Relaxed crystal structures

RbYI3 (P63/mmc), relaxed in r2SCAN+rVV10:
{"group": "P6_3/mmc", "cell": {"a": 8.471, "c": 6.706}, "sites": [["Rb", "2d", "1/3", "2/3", 0.75], ["Y", "2a", 0, 0, 0], ["I", "6h", 0.1764, 0.3528, 0.25]]}

RbLuI3 (P63/mmc), relaxed in r2SCAN+rVV10:
{"group": "P6_3/mmc", "cell": {"a": 8.422, "c": 6.49}, "sites": [["Rb", "2d", "1/3", "2/3", 0.75], ["Lu", "2a", 0, 0, 0], ["I", "6h", 0.1751, 0.3502, 0.25]]}

NaYI3 (P-6c2), relaxed in r2SCAN+rVV10:
{"group": "P-6c2", "cell": {"a": 7.683, "c": 7.015}, "sites": [["Na", "2a", 0, 0, 0], ["Y", "2c", "1/3", "2/3", 0], ["I", "6k", -0.0066, 0.3388, 0.25]]}

NaYI3 (P6322), relaxed in r2SCAN+rVV10:
{"group": "P6_322", "cell": {"a": 7.887, "c": 6.886}, "sites": [["Na", "2c", "1/3", "2/3", 0.25], ["Y", "2b", 0, 0, 0.25], ["I", "6g", 0.328, 0, 0]]}

KYI3 (P6322), relaxed in r2SCAN+rVV10:
{"group": "P6_322", "cell": {"a": 8.522, "c": 6.958}, "sites": [["K", "2c", "1/3", "2/3", 0.25], ["Y", "2b", 0, 0, 0.25], ["I", "6g", 0.3025, 0, 0]]}

RbYI3 (P63/m), relaxed in r2SCAN+rVV10:
{"group": "P6_3/m", "cell": {"a": 8.456, "c": 6.646}, "sites": [["Rb", "2d", "2/3", "1/3", 0.25], ["Y", "2b", 0, 0, 0], ["I", "6h", 0.1121, 0.3508, 0.25]]}

KYI3 (P63), relaxed in r2SCAN+rVV10:
{"group": "P6_3", "cell": {"a": 8.371, "c": 6.737}, "sites": [["K", "2b", "2/3", "1/3", 0.35], ["Y", "2a", 0, 0, 0.0003], ["I", "6c", 0.0791, 0.3444, 0.2499]]}

KYI3 (P63/m), relaxed in r2SCAN+rVV10:
{"group": "P6_3/m", "cell": {"a": 8.363, "c": 6.623}, "sites": [["K", "2d", "2/3", "1/3", 0.25], ["Y", "2b", 0, 0, 0], ["I", "6h", 0.0916, 0.3508, 0.25]]}

RbYI3 (P6322), relaxed in r2SCAN+rVV10:
{"group": "P6_322", "cell": {"a": 8.855, "c": 6.962}, "sites": [["Rb", "2c", "1/3", "2/3", 0.25], ["Y", "2b", 0, 0, 0.25], ["I", "6g", 0.2909, 0, 0]]}

KYI3 (P6322), relaxed in r2SCAN:
{"group": "P6_322", "cell": {"a": 8.682, "c": 6.994}, "sites": [["K", "2c", "1/3", "2/3", 0.25], ["Y", "2b", 0, 0, 0.25], ["I", "6g", 0.298, 0, 0]]}
